Relaxed structures from a DFT study of these cases:
- bis(ethylcyclopentadienyl)ruthenium adsorbed on a full inhibitor layer of acetylacetone (enol) (bound by Hacac → C5H7O2* + ½ H2; 3.3 per nm²) on bare Mo(110)
- the reaction Ru(EtCp)2 → C14H17Ru* + H* (by C-H scission; Ru(EtCp)2 = bis(ethylcyclopentadienyl)ruthenium) at a full inhibitor layer of acetylacetone (enol) (bound by Hacac → C5H7O2* + ½ H2; 3.3 per nm²) on bare Mo(110)
- the reaction [C5H7O2]* + Ru(EtCp)2 → EtCp* + [C5H7O2]Ru(EtCp)* (Ru(EtCp)2 = bis(ethylcyclopentadienyl)ruthenium) at a full inhibitor layer of acetylacetone (enol) (bound by Hacac → C5H7O2* + ½ H2; 3.3 per nm²) on bare Mo(110)
- the reaction Ru(EtCp)2 → Ru(EtCp)* + EtCp* (Ru(EtCp)2 = bis(ethylcyclopentadienyl)ruthenium) at a full inhibitor layer of acetylacetone (enol) (bound by Hacac → C5H7O2* + ½ H2; 3.3 per nm²) on bare Mo(110)
- bis(ethylcyclopentadienyl)ruthenium adsorbed on a full inhibitor layer of acetylacetone (enol) (bound by Hacac → C5H7O2* + ½ H2; 3.3 per nm²), less one molecule per cell, on bare Mo(110)
- the reaction Ru(EtCp)2 → C14H17Ru* + H* (by C-H scission; Ru(EtCp)2 = bis(ethylcyclopentadienyl)ruthenium) at a full inhibitor layer of acetylacetone (enol) (bound by Hacac → C5H7O2* + ½ H2; 3.3 per nm²), less one molecule per cell, on bare Mo(110)
- the reaction [C5H7O2]* + Ru(EtCp)2 → EtCp* + [C5H7O2]Ru(EtCp)* (Ru(EtCp)2 = bis(ethylcyclopentadienyl)ruthenium) at a full inhibitor layer of acetylacetone (enol) (bound by Hacac → C5H7O2* + ½ H2; 3.3 per nm²), less one molecule per cell, on bare Mo(110)

They can include metastable forms and reference structures, such as a clean host or a free molecule. Learned potentials proposed many of the starting structures, and made any amorphous part.

A slab (C34H46Mo88O8Ru), relaxed in r2SCAN+rVV10 with the first 44 atoms held:
177
Lattice="12.9631 0 0 -6.1003 11.8623 0 0 0 30" pbc="T T F"
Mo 6.482 0 6
Mo 9.15 0.539 6
Mo 11.819 1.078 6
Mo 1.525 1.618 6
Mo 4.194 2.157 6
Mo 6.863 2.696 6
Mo 9.532 3.235 6
Mo -0.762 3.774 6
Mo 1.906 4.314 6
Mo 4.575 4.853 6
Mo 7.244 5.392 6
Mo -3.05 5.931 6
Mo -0.381 6.47 6
Mo 2.288 7.01 6
Mo 4.957 7.549 6
Mo 7.625 8.088 6
Mo -2.669 8.627 6
Mo 0 9.166 6
Mo 2.669 9.706 6
Mo 5.338 10.245 6
Mo -4.957 10.784 6
Mo -2.288 11.323 6
Mo 0 0 8.223
Mo 2.669 0.539 8.223
Mo 5.338 1.078 8.223
Mo 8.007 1.618 8.223
Mo 10.676 2.157 8.223
Mo 0.381 2.696 8.223
Mo 3.05 3.235 8.223
Mo 5.719 3.774 8.223
Mo 8.388 4.314 8.223
Mo -1.906 4.853 8.223
Mo 0.763 5.392 8.223
Mo 3.431 5.931 8.223
Mo 6.1 6.47 8.223
Mo 8.769 7.01 8.223
Mo -1.525 7.549 8.223
Mo 1.144 8.088 8.223
Mo 3.813 8.627 8.223
Mo 6.482 9.166 8.223
Mo -3.813 9.706 8.223
Mo -1.144 10.245 8.223
Mo 1.525 10.784 8.223
Mo 4.194 11.323 8.223
Mo 9.156 0.516 10.422
Mo 11.817 1.07 10.437
Mo 6.863 2.675 10.433
Mo 9.524 3.266 10.448
Mo -0.75 3.767 10.441
Mo 1.894 4.339 10.385
Mo 7.629 8.067 10.422
Mo -2.691 8.634 10.389
Mo -2.265 11.323 10.448
Mo 1.558 1.61 10.458
Mo 4.215 2.157 10.504
Mo 4.584 4.858 10.509
Mo 7.258 5.387 10.451
Mo -3.038 5.943 10.489
Mo -0.388 6.486 10.5
Mo 2.27 7.009 10.462
Mo 4.968 7.546 10.464
Mo -0.008 9.164 10.476
Mo 2.673 9.701 10.487
Mo 5.361 10.251 10.453
Mo -4.959 10.806 10.498
Mo 0.402 11.857 10.461
Mo 3.744 8.592 12.542
Mo 0.016 0.077 12.611
Mo 10.691 2.112 12.569
Mo 0.402 2.79 12.577
Mo 8.358 4.306 12.607
Mo 3.465 5.892 12.639
Mo 8.821 6.948 12.643
Mo -3.802 9.747 12.581
Mo -1.13 10.328 12.601
Mo 1.472 10.763 12.62
Mo 2.613 0.566 12.739
Mo 5.263 1.094 12.658
Mo 8.061 1.616 12.65
Mo 2.904 3.268 12.651
Mo 5.891 3.772 12.732
Mo 0.746 5.45 12.667
Mo 6.125 6.502 12.704
Mo -1.606 7.717 12.653
Mo 1.144 8.117 12.703
Mo 6.525 9.083 12.655
Mo 4.196 11.309 12.666
Mo -1.698 4.837 12.771
O 5.809 10.872 14.049
O 9.685 5.446 14.085
O 2.651 11.85 14.135
O -1.389 3.124 14.187
O 5.161 2.48 14.269
O 4.786 6.501 14.278
O 0.83 6.601 14.326
O 1.425 0.223 14.397
C 3.77 4.394 14.48
C 5.101 5.126 14.526
C 9.317 2.299 14.636
C 3.862 2.928 14.622
C -0.433 5.97 14.614
C -2.918 6.71 14.644
C 7.819 9.697 14.596
C -4.165 10.8 14.593
C 8.358 1.202 14.742
C 10.764 2.072 14.687
C -1.485 7.016 14.706
C 6.364 9.757 14.688
H 8.932 3.239 15.047
H 8.181 8.843 15.146
H 3.028 4.844 15.154
H -1.25 7.802 15.433
H 2.229 9.817 15.475
H -2.255 11.34 15.454
H 6.548 0.424 15.562
H -0.525 1.062 15.57
H 4.527 9.245 15.629
H 0.456 4.307 15.701
H 8.158 6.954 15.695
H -2.734 9.682 15.73
C -3.113 10.703 15.677
C 11.394 1.291 15.79
C 5.848 4.986 15.835
C -0.281 5.1 15.847
H 6.776 5.555 15.818
H 10.855 0.356 15.945
C 7.403 1.029 15.873
H 3.356 1.258 15.887
C 3.337 2.341 15.899
C 9.231 6.959 15.891
C 5.594 9.271 15.867
H 6.09 3.941 16.024
H 2.303 2.652 16.056
H -1.233 4.634 16.103
H 5.9 8.26 16.139
H 7.033 1.998 16.206
C 1.798 9.184 16.238
H -3.458 7.897 16.371
H 3.3 7.538 16.463
H 9.449 6.15 16.601
H 7.897 0.524 16.714
H 11.35 1.874 16.72
H 3.942 2.693 16.745
H 5.22 5.357 16.658
H 0.038 5.738 16.678
H 5.732 9.932 16.732
H -0.135 10.218 16.704
H -3.526 10.98 16.657
C 2.37 7.991 16.774
C 0.547 9.402 16.893
C 1.477 7.482 17.764
C 0.338 8.349 17.842
H -1.619 7.575 18.05
H 3.985 11.719 18.071
H 1.636 6.589 18.35
Ru 2.148 9.453 18.376
C -0.9 8.144 18.656
H -1.363 9.119 18.842
C 3.519 11.094 18.818
H 4.983 9.413 19.07
H 7.721 0.328 19.285
C 4.048 9.877 19.348
C 2.268 11.344 19.461
H -0.28 6.407 19.802
C -0.672 7.412 19.971
C 3.128 9.364 20.32
C 2.031 10.283 20.388
H -1.603 7.313 20.531
H 3.895 7.407 20.615
H 0.049 7.952 20.588
H 1.174 10.19 21.039
C 3.338 8.16 21.18
H 2.37 7.714 21.424
H 5.071 8.926 22.243
C 4.09 8.503 22.468
H 4.236 7.616 23.087
H 3.539 9.241 23.054

A slab (C34H46Mo88O8Ru), relaxed in r2SCAN+rVV10 with the first 44 atoms held:
177
Lattice="12.9631 0 0 -6.1003 11.8623 0 0 0 30" pbc="T T F"
Mo 6.482 0 6
Mo 9.15 0.539 6
Mo 11.819 1.078 6
Mo 1.525 1.618 6
Mo 4.194 2.157 6
Mo 6.863 2.696 6
Mo 9.532 3.235 6
Mo -0.762 3.774 6
Mo 1.906 4.314 6
Mo 4.575 4.853 6
Mo 7.244 5.392 6
Mo -3.05 5.931 6
Mo -0.381 6.47 6
Mo 2.288 7.01 6
Mo 4.957 7.549 6
Mo 7.625 8.088 6
Mo -2.669 8.627 6
Mo 0 9.166 6
Mo 2.669 9.706 6
Mo 5.338 10.245 6
Mo -4.957 10.784 6
Mo -2.288 11.323 6
Mo 0 0 8.223
Mo 2.669 0.539 8.223
Mo 5.338 1.078 8.223
Mo 8.007 1.618 8.223
Mo 10.676 2.157 8.223
Mo 0.381 2.696 8.223
Mo 3.05 3.235 8.223
Mo 5.719 3.774 8.223
Mo 8.388 4.314 8.223
Mo -1.906 4.853 8.223
Mo 0.763 5.392 8.223
Mo 3.431 5.931 8.223
Mo 6.1 6.47 8.223
Mo 8.769 7.01 8.223
Mo -1.525 7.549 8.223
Mo 1.144 8.088 8.223
Mo 3.813 8.627 8.223
Mo 6.482 9.166 8.223
Mo -3.813 9.706 8.223
Mo -1.144 10.245 8.223
Mo 1.525 10.784 8.223
Mo 4.194 11.323 8.223
Mo 9.155 0.515 10.421
Mo 11.816 1.07 10.436
Mo 6.864 2.673 10.429
Mo 9.523 3.267 10.449
Mo -0.75 3.767 10.441
Mo 1.895 4.338 10.387
Mo 7.632 8.071 10.418
Mo -2.692 8.634 10.39
Mo 1.556 1.608 10.459
Mo 4.216 2.157 10.501
Mo 4.582 4.856 10.511
Mo 7.257 5.388 10.455
Mo -3.038 5.943 10.488
Mo -0.388 6.485 10.499
Mo 2.27 7.007 10.463
Mo 4.967 7.543 10.463
Mo -0.007 9.165 10.475
Mo 2.672 9.702 10.487
Mo 5.36 10.251 10.454
Mo -4.96 10.806 10.5
Mo -2.269 11.322 10.45
Mo 0.401 11.856 10.46
Mo 3.734 8.593 12.546
Mo 0.012 0.075 12.616
Mo 8.064 1.613 12.648
Mo 10.693 2.114 12.568
Mo 0.399 2.792 12.579
Mo 2.901 3.261 12.648
Mo 8.361 4.301 12.607
Mo 3.471 5.886 12.649
Mo 8.83 6.948 12.646
Mo -1.602 7.721 12.65
Mo 6.514 9.074 12.648
Mo -3.806 9.743 12.587
Mo -1.131 10.327 12.606
Mo 1.47 10.761 12.627
Mo 2.608 0.574 12.735
Mo 5.266 1.085 12.652
Mo 5.896 3.759 12.734
Mo 0.75 5.452 12.669
Mo 6.128 6.525 12.685
Mo 1.149 8.119 12.699
Mo 4.192 11.311 12.668
Mo -1.7 4.843 12.772
O 9.682 5.455 14.087
O 5.789 10.884 14.059
O 2.647 11.856 14.137
O -1.383 3.129 14.184
O 5.173 2.449 14.268
O 4.816 6.448 14.276
O 0.825 6.616 14.322
O 1.414 0.202 14.388
C 3.782 4.354 14.485
C 5.12 5.07 14.519
C 9.323 2.306 14.631
C 3.871 2.887 14.617
C -0.437 5.982 14.614
C 7.78 9.685 14.618
C -4.193 10.772 14.596
C 8.363 1.211 14.741
C 10.769 2.078 14.687
C -2.921 6.713 14.657
C -1.491 7.026 14.708
C 6.327 9.756 14.683
H 8.937 3.247 15.04
H 3.045 4.796 15.167
H 8.134 8.824 15.164
H -1.257 7.809 15.439
H -2.279 11.312 15.427
H 6.517 0.5 15.535
H 4.462 9.191 15.546
H -0.522 1.069 15.578
H 0.482 4.347 15.723
H 6.87 5.406 15.741
H 8.162 6.944 15.729
H 1.815 9.517 15.735
H -2.75 9.658 15.723
C -3.133 10.676 15.669
C 11.397 1.304 15.797
C 5.893 4.929 15.813
C 5.522 9.229 15.824
C 7.4 1.052 15.864
H 3.366 1.218 15.888
C 3.345 2.301 15.894
C -0.278 5.122 15.855
C 9.238 6.953 15.911
H 10.855 0.371 15.959
H 2.31 2.611 16.05
H 6.046 3.877 16.052
H -1.22 4.631 16.1
H 5.834 8.216 16.076
H 7.078 2.027 16.228
H 2.326 6.47 16.172
H -3.448 7.889 16.394
H 5.331 5.4 16.63
H 9.469 6.143 16.615
C 1.22 9.171 16.572
H 7.866 0.496 16.688
H 11.353 1.893 16.722
H 3.947 2.658 16.741
H 0.005 5.772 16.69
H 5.621 9.867 16.713
H -0.406 10.707 16.699
H -3.53 10.96 16.653
H 3.5 7.532 16.9
C 2.567 7 17.101
C 0.038 9.799 17.073
C 1.473 7.991 17.345
H 3.578 5.314 18.013
H 3.791 11.514 18.049
C 2.76 6.003 18.234
C -0.449 9.015 18.164
C 0.432 7.902 18.33
H 1.862 5.4 18.391
Ru 1.547 9.741 18.647
H -1.325 9.228 18.759
C 3.218 11.117 18.874
H 7.682 0.767 19.131
H 0.337 7.13 19.079
H 2.989 6.515 19.171
H 4.313 9.231 19.398
C 2.049 11.709 19.447
C 3.495 9.911 19.59
C 1.61 10.866 20.513
C 2.498 9.746 20.606
H 0.749 11.036 21.144
H 2.856 7.745 21.227
C 2.461 8.674 21.647
H 1.422 8.475 21.924
H 4.311 9.243 22.632
C 3.266 9.061 22.89
H 2.872 9.975 23.337
H 3.233 8.272 23.642

A slab (C34H46Mo88O8Ru), relaxed in r2SCAN+rVV10 with the first 44 atoms held:
177
Lattice="12.9631 0 0 -6.1003 11.8623 0 0 0 30" pbc="T T F"
Mo 6.482 0 6
Mo 9.15 0.539 6
Mo 11.819 1.078 6
Mo 1.525 1.618 6
Mo 4.194 2.157 6
Mo 6.863 2.696 6
Mo 9.532 3.235 6
Mo -0.762 3.774 6
Mo 1.906 4.314 6
Mo 4.575 4.853 6
Mo 7.244 5.392 6
Mo -3.05 5.931 6
Mo -0.381 6.47 6
Mo 2.288 7.01 6
Mo 4.957 7.549 6
Mo 7.625 8.088 6
Mo -2.669 8.627 6
Mo 0 9.166 6
Mo 2.669 9.706 6
Mo 5.338 10.245 6
Mo -4.957 10.784 6
Mo -2.288 11.323 6
Mo 0 0 8.223
Mo 2.669 0.539 8.223
Mo 5.338 1.078 8.223
Mo 8.007 1.618 8.223
Mo 10.676 2.157 8.223
Mo 0.381 2.696 8.223
Mo 3.05 3.235 8.223
Mo 5.719 3.774 8.223
Mo 8.388 4.314 8.223
Mo -1.906 4.853 8.223
Mo 0.763 5.392 8.223
Mo 3.431 5.931 8.223
Mo 6.1 6.47 8.223
Mo 8.769 7.01 8.223
Mo -1.525 7.549 8.223
Mo 1.144 8.088 8.223
Mo 3.813 8.627 8.223
Mo 6.482 9.166 8.223
Mo -3.813 9.706 8.223
Mo -1.144 10.245 8.223
Mo 1.525 10.784 8.223
Mo 4.194 11.323 8.223
Mo 9.144 0.501 10.42
Mo 11.816 1.066 10.421
Mo 6.858 2.667 10.415
Mo 9.515 3.268 10.435
Mo -0.745 3.768 10.433
Mo 1.899 4.342 10.396
Mo 7.247 5.386 10.445
Mo 7.633 8.079 10.401
Mo -2.682 8.63 10.388
Mo 5.361 10.255 10.443
Mo -2.259 11.324 10.444
Mo 1.557 1.61 10.464
Mo 4.212 2.155 10.502
Mo 4.581 4.854 10.512
Mo -3.039 5.942 10.471
Mo -0.372 6.492 10.517
Mo 2.267 6.994 10.485
Mo 4.964 7.551 10.467
Mo -0.003 9.166 10.5
Mo 2.654 9.692 10.523
Mo -4.956 10.804 10.492
Mo 0.401 11.857 10.462
Mo 10.698 2.115 12.529
Mo 3.763 8.64 12.527
Mo -0.021 0.062 12.612
Mo 5.254 1.096 12.639
Mo 8.064 1.631 12.623
Mo 0.398 2.774 12.562
Mo 8.354 4.3 12.591
Mo 8.813 6.941 12.617
Mo -3.801 9.75 12.556
Mo -1.14 10.309 12.589
Mo 2.596 0.556 12.747
Mo 2.907 3.285 12.663
Mo 5.87 3.759 12.727
Mo -1.714 4.839 12.748
Mo 0.732 5.438 12.703
Mo 3.51 5.877 12.672
Mo 6.153 6.544 12.667
Mo -1.594 7.713 12.659
Mo 6.528 9.071 12.655
Mo 1.48 10.759 12.733
Mo 4.191 11.332 12.671
Mo 1.091 8.152 12.932
H 2.748 7.483 13.649
O 9.627 5.436 14.045
O 8.74 0.148 14.126
O -1.332 3.114 14.109
O 5.801 10.83 14.091
O 5.089 2.438 14.249
O 4.936 6.392 14.297
O 1.379 0.261 14.387
O 0.709 6.423 14.432
C 3.787 4.375 14.531
C 5.163 5.004 14.535
C 7.88 9.709 14.502
C 10.78 2.116 14.646
C 9.354 2.424 14.572
C 3.808 2.911 14.643
C -0.602 5.874 14.618
C -3.016 6.702 14.628
C -4.157 10.863 14.565
C 8.367 1.368 14.715
C -1.584 6.988 14.707
C 6.421 9.714 14.689
C 1.324 9.346 14.841
H 9.005 3.384 14.967
H 8.289 8.866 15.036
H 3.522 9.724 15.046
H 3.069 4.857 15.201
H -1.337 7.699 15.498
C 2.541 9.785 15.495
H -2.276 11.372 15.538
H 6.572 0.655 15.618
H 12.403 1.06 15.564
H 7.049 4.932 15.63
H 8.044 6.912 15.664
H -0.75 9.476 15.672
C -3.169 10.766 15.703
C 11.369 1.338 15.774
C 7.377 1.361 15.817
H 0.094 4.174 15.809
C 5.978 4.816 15.806
C -0.637 4.984 15.848
H -2.837 9.731 15.787
C 0.3 9.678 15.81
H 10.79 0.43 15.947
H 3.204 1.251 15.885
C 3.271 2.329 15.915
H 6.949 2.356 15.895
C 9.116 6.923 15.87
H 4.877 8.766 15.895
H -1.627 4.542 15.964
C 5.856 9.233 15.986
H 2.265 2.716 16.093
H 5.804 3.829 16.226
H -3.582 7.856 16.367
H 6.529 8.489 16.412
H 1.745 5.515 16.559
H 5.673 5.555 16.554
H 9.336 6.109 16.574
H 11.345 1.942 16.691
H -0.447 5.612 16.717
H 5.788 10.07 16.695
C 2.253 10.471 16.711
H -3.637 11.059 16.653
H 7.85 1.111 16.773
H 3.907 2.62 16.762
H 4.114 6.721 16.9
C 0.839 10.375 16.936
Ru 1.768 8.426 16.968
C 1.97 6.25 17.31
H 2.967 10.97 17.352
C 3.228 6.892 17.493
H 5.751 0.087 17.722
H -1.769 9.864 17.818
C 0.07 10.993 18.063
C 1.054 6.79 18.26
H 0.024 6.504 18.408
H 4.843 9.035 18.381
C 3.111 7.823 18.573
C -1.061 10.124 18.605
H 0.766 11.24 18.872
C 1.756 7.76 19.034
H -0.67 9.192 19.013
C 4.22 8.626 19.178
H -1.612 10.648 19.387
H 3.064 10.414 19.592
H 4.866 7.94 19.741
H 1.344 8.342 19.845
C 3.754 9.741 20.105
H 4.601 10.328 20.462
H 3.237 9.341 20.979

A slab (C34H46Mo88O8Ru), relaxed in r2SCAN+rVV10 with the first 44 atoms held:
177
Lattice="12.9631 0 0 -6.1003 11.8623 0 0 0 30" pbc="T T F"
Mo 6.482 0 6
Mo 9.15 0.539 6
Mo 11.819 1.078 6
Mo 1.525 1.618 6
Mo 4.194 2.157 6
Mo 6.863 2.696 6
Mo 9.532 3.235 6
Mo -0.762 3.774 6
Mo 1.906 4.314 6
Mo 4.575 4.853 6
Mo 7.244 5.392 6
Mo -3.05 5.931 6
Mo -0.381 6.47 6
Mo 2.288 7.01 6
Mo 4.957 7.549 6
Mo 7.625 8.088 6
Mo -2.669 8.627 6
Mo 0 9.166 6
Mo 2.669 9.706 6
Mo 5.338 10.245 6
Mo -4.957 10.784 6
Mo -2.288 11.323 6
Mo 0 0 8.223
Mo 2.669 0.539 8.223
Mo 5.338 1.078 8.223
Mo 8.007 1.618 8.223
Mo 10.676 2.157 8.223
Mo 0.381 2.696 8.223
Mo 3.05 3.235 8.223
Mo 5.719 3.774 8.223
Mo 8.388 4.314 8.223
Mo -1.906 4.853 8.223
Mo 0.763 5.392 8.223
Mo 3.431 5.931 8.223
Mo 6.1 6.47 8.223
Mo 8.769 7.01 8.223
Mo -1.525 7.549 8.223
Mo 1.144 8.088 8.223
Mo 3.813 8.627 8.223
Mo 6.482 9.166 8.223
Mo -3.813 9.706 8.223
Mo -1.144 10.245 8.223
Mo 1.525 10.784 8.223
Mo 4.194 11.323 8.223
Mo 9.144 0.501 10.419
Mo 11.817 1.066 10.421
Mo 6.858 2.666 10.416
Mo 9.515 3.268 10.434
Mo -0.744 3.768 10.434
Mo 1.898 4.342 10.397
Mo 7.248 5.385 10.444
Mo 7.633 8.078 10.402
Mo -2.682 8.631 10.388
Mo 5.362 10.255 10.442
Mo -2.259 11.324 10.444
Mo 1.556 1.61 10.466
Mo 4.212 2.154 10.504
Mo 4.582 4.852 10.513
Mo -3.039 5.942 10.471
Mo -0.372 6.492 10.517
Mo 2.268 6.993 10.486
Mo 4.965 7.551 10.468
Mo -0.002 9.165 10.5
Mo 2.655 9.692 10.522
Mo -4.956 10.804 10.492
Mo 0.4 11.856 10.46
Mo 10.696 2.111 12.528
Mo 3.766 8.64 12.525
Mo -0.023 0.059 12.611
Mo 5.255 1.089 12.642
Mo 8.063 1.631 12.621
Mo 0.397 2.774 12.563
Mo 8.353 4.301 12.589
Mo 8.811 6.942 12.617
Mo -3.802 9.752 12.558
Mo -1.139 10.31 12.586
Mo 2.906 3.286 12.669
Mo 5.868 3.762 12.726
Mo -1.714 4.84 12.749
Mo 0.732 5.44 12.706
Mo 3.511 5.877 12.674
Mo 6.152 6.541 12.666
Mo -1.593 7.712 12.657
Mo 6.532 9.069 12.656
Mo 1.48 10.758 12.731
Mo 4.192 11.334 12.669
Mo 2.593 0.551 12.75
Mo 1.089 8.155 12.931
H 2.747 7.48 13.644
O 9.623 5.435 14.043
O 8.74 0.147 14.126
O -1.335 3.112 14.109
O 5.799 10.816 14.085
O 5.071 2.44 14.24
O 4.939 6.393 14.298
O 1.375 0.261 14.389
O 0.7 6.425 14.435
C 3.785 4.382 14.54
C 5.163 5.006 14.536
C 7.882 9.709 14.509
C 10.776 2.113 14.646
C 9.35 2.422 14.573
C 3.796 2.92 14.649
C -0.612 5.877 14.619
C -3.026 6.701 14.63
C -4.158 10.864 14.569
C 8.364 1.364 14.714
C -1.595 6.991 14.706
C 6.424 9.707 14.69
C 1.336 9.353 14.838
H 9.003 3.381 14.969
H 8.293 8.866 15.041
H 3.535 9.724 15.048
H 3.07 4.871 15.206
H -1.349 7.704 15.497
C 2.554 9.782 15.497
H -2.283 11.387 15.548
H 6.571 0.639 15.611
H 12.4 1.056 15.563
H 7.065 4.845 15.605
H 8.032 6.899 15.666
H -0.738 9.478 15.67
C -3.169 10.769 15.707
C 11.366 1.335 15.773
C 7.369 1.353 15.813
H 0.077 4.176 15.815
C 5.992 4.813 15.8
C -0.653 4.987 15.849
H -2.827 9.737 15.784
C 0.312 9.676 15.811
H 10.785 0.428 15.947
H 3.114 1.266 15.865
C 3.261 2.335 15.921
H 6.93 2.344 15.888
C 9.104 6.914 15.872
H 4.897 8.688 15.859
H -1.643 4.546 15.959
C 5.844 9.213 15.976
H 2.292 2.786 16.142
H 5.757 3.86 16.27
H -3.598 7.847 16.371
H 6.545 8.515 16.436
H 5.757 5.607 16.518
H 1.71 5.488 16.569
H 9.328 6.099 16.574
H 11.342 1.94 16.69
H -0.468 5.614 16.721
H 5.702 10.054 16.667
C 2.267 10.453 16.722
H -3.641 11.052 16.658
H 7.84 1.106 16.77
H 3.94 2.557 16.756
H 4.1 6.658 16.871
C 0.854 10.359 16.945
Ru 1.779 8.407 16.955
C 1.955 6.227 17.31
H 2.98 10.936 17.377
C 3.224 6.85 17.472
H 5.788 0.068 17.768
H -1.77 9.877 17.819
C 0.093 10.96 18.086
C 1.055 6.788 18.265
H 0.023 6.517 18.423
H 4.95 8.887 18.375
C 3.129 7.8 18.538
C -1.049 10.095 18.607
H 0.795 11.176 18.898
C 1.78 7.758 19.019
H -0.673 9.141 18.978
C 4.241 8.587 19.148
H -1.583 10.601 19.414
H 3.839 9.506 19.584
H 5.398 6.868 19.797
H 1.395 8.357 19.832
C 4.97 7.778 20.224
H 5.779 8.358 20.671
H 4.284 7.479 21.019

A slab (C34H46Mo88O8Ru), relaxed in r2SCAN+rVV10 with the first 44 atoms held:
177
Lattice="12.9631 0 0 -6.1003 11.8623 0 0 0 30" pbc="T T F"
Mo 6.482 0 6
Mo 9.15 0.539 6
Mo 11.819 1.078 6
Mo 1.525 1.618 6
Mo 4.194 2.157 6
Mo 6.863 2.696 6
Mo 9.532 3.235 6
Mo -0.762 3.774 6
Mo 1.906 4.314 6
Mo 4.575 4.853 6
Mo 7.244 5.392 6
Mo -3.05 5.931 6
Mo -0.381 6.47 6
Mo 2.288 7.01 6
Mo 4.957 7.549 6
Mo 7.625 8.088 6
Mo -2.669 8.627 6
Mo 0 9.166 6
Mo 2.669 9.706 6
Mo 5.338 10.245 6
Mo -4.957 10.784 6
Mo -2.288 11.323 6
Mo 0 0 8.223
Mo 2.669 0.539 8.223
Mo 5.338 1.078 8.223
Mo 8.007 1.618 8.223
Mo 10.676 2.157 8.223
Mo 0.381 2.696 8.223
Mo 3.05 3.235 8.223
Mo 5.719 3.774 8.223
Mo 8.388 4.314 8.223
Mo -1.906 4.853 8.223
Mo 0.763 5.392 8.223
Mo 3.431 5.931 8.223
Mo 6.1 6.47 8.223
Mo 8.769 7.01 8.223
Mo -1.525 7.549 8.223
Mo 1.144 8.088 8.223
Mo 3.813 8.627 8.223
Mo 6.482 9.166 8.223
Mo -3.813 9.706 8.223
Mo -1.144 10.245 8.223
Mo 1.525 10.784 8.223
Mo 4.194 11.323 8.223
Mo 9.15 0.522 10.417
Mo 11.817 1.07 10.423
Mo 6.844 2.657 10.406
Mo 9.513 3.258 10.422
Mo 1.891 4.346 10.388
Mo 7.253 5.393 10.426
Mo 2.286 7 10.42
Mo 7.646 8.072 10.411
Mo 5.358 10.248 10.443
Mo -2.271 11.33 10.447
Mo 1.539 1.609 10.465
Mo 4.192 2.143 10.5
Mo -0.741 3.783 10.462
Mo 4.58 4.846 10.489
Mo -3.024 5.964 10.483
Mo -0.382 6.494 10.534
Mo 4.969 7.543 10.463
Mo -2.653 8.644 10.461
Mo -0.01 9.171 10.506
Mo 2.681 9.707 10.487
Mo -4.941 10.807 10.507
Mo 0.395 11.853 10.485
Mo 10.696 2.124 12.55
Mo 8.282 4.278 12.513
Mo 3.777 8.617 12.523
Mo 12.886 0.047 12.594
Mo 5.254 1.099 12.631
Mo 8.072 1.609 12.644
Mo 0.407 2.782 12.561
Mo 2.922 3.228 12.627
Mo 3.393 5.896 12.631
Mo 8.842 6.967 12.618
Mo 6.583 9.072 12.625
Mo -3.776 9.752 12.603
Mo 5.861 3.781 12.697
Mo -1.857 4.838 12.711
Mo 0.846 5.489 12.689
Mo 6.117 6.498 12.682
Mo 1.19 8.139 12.683
Mo -1.088 10.317 12.704
Mo 1.479 10.798 12.693
Mo 4.174 11.339 12.666
Mo 2.607 0.524 12.805
Mo -1.481 7.587 12.837
O 9.347 5.349 13.967
O -1.311 3.144 14.14
O 5.731 10.765 14.071
O 8.753 0.087 14.184
O 5.19 2.502 14.246
O 4.745 6.529 14.212
O 1.179 0.335 14.317
C 3.782 4.403 14.443
H 0.496 7.639 14.395
C 5.093 5.169 14.495
C -1.524 6.211 14.452
C 7.828 9.738 14.467
C 9.411 2.37 14.608
C 3.891 2.944 14.593
C -2.945 6.463 14.619
H 2.896 9.095 14.61
C 6.36 9.636 14.639
C 8.418 1.33 14.746
C 10.839 2.096 14.661
O 0.599 5.297 14.777
C -4.402 11.002 14.773
Ru 0.258 9.2 14.916
H 9.06 3.336 14.973
H 8.272 8.928 15.038
H -2.656 9.1 15.021
H 3.006 4.828 15.092
C -0.591 5.517 15.226
H -1.508 11.526 15.198
H 6.535 0.805 15.599
H -0.461 1.138 15.6
H 8.177 6.874 15.6
C 2.367 8.98 15.582
C -1.806 9.346 15.629
H 6.844 5.457 15.746
C -1.206 10.643 15.744
H 3.52 1.253 15.811
C 11.444 1.324 15.784
C 7.421 1.381 15.843
C 5.826 5.078 15.817
H 2.325 6.74 15.83
H 4.796 8.674 15.751
H 10.94 0.365 15.906
C 3.383 2.328 15.856
C 9.231 6.781 15.867
C 5.8 9.062 15.887
H 7.121 2.419 15.98
H 2.321 2.536 15.997
H 5.875 4.04 16.145
H 6.43 8.225 16.194
C 2.567 7.696 16.27
H 2.868 11.043 16.348
C -4.137 11.085 16.27
H -3.433 7.7 16.357
C -0.874 4.933 16.576
H 5.283 5.662 16.57
H 9.312 5.968 16.599
C -1.193 8.506 16.602
C 2.818 9.988 16.556
H -3.357 11.772 16.578
H 11.338 1.887 16.72
H 3.939 2.704 16.726
H -0.326 3.996 16.675
H -1.937 4.756 16.735
H 5.786 9.801 16.695
H -3.91 10.111 16.696
H -5.078 11.432 16.716
H 7.855 1.025 16.786
H -1.424 7.473 16.791
C -0.221 10.559 16.757
H 0.402 11.354 17.12
C -0.269 9.253 17.336
H 3.212 5.121 17.383
H -0.511 5.61 17.356
C 3.046 7.922 17.527
C 3.209 9.357 17.692
H 1.727 5.54 18.219
C 2.815 5.524 18.317
C 3.356 6.919 18.593
H 0.593 7.767 18.589
C 0.295 8.817 18.642
H 3.591 9.832 18.59
H 4.445 6.869 18.735
H 1.187 9.39 18.884
H 3.075 4.83 19.118
H -1.651 8.408 19.536
H 2.965 7.282 19.552
C -0.76 9.006 19.74
H -1.069 10.05 19.807
H -0.361 8.705 20.71
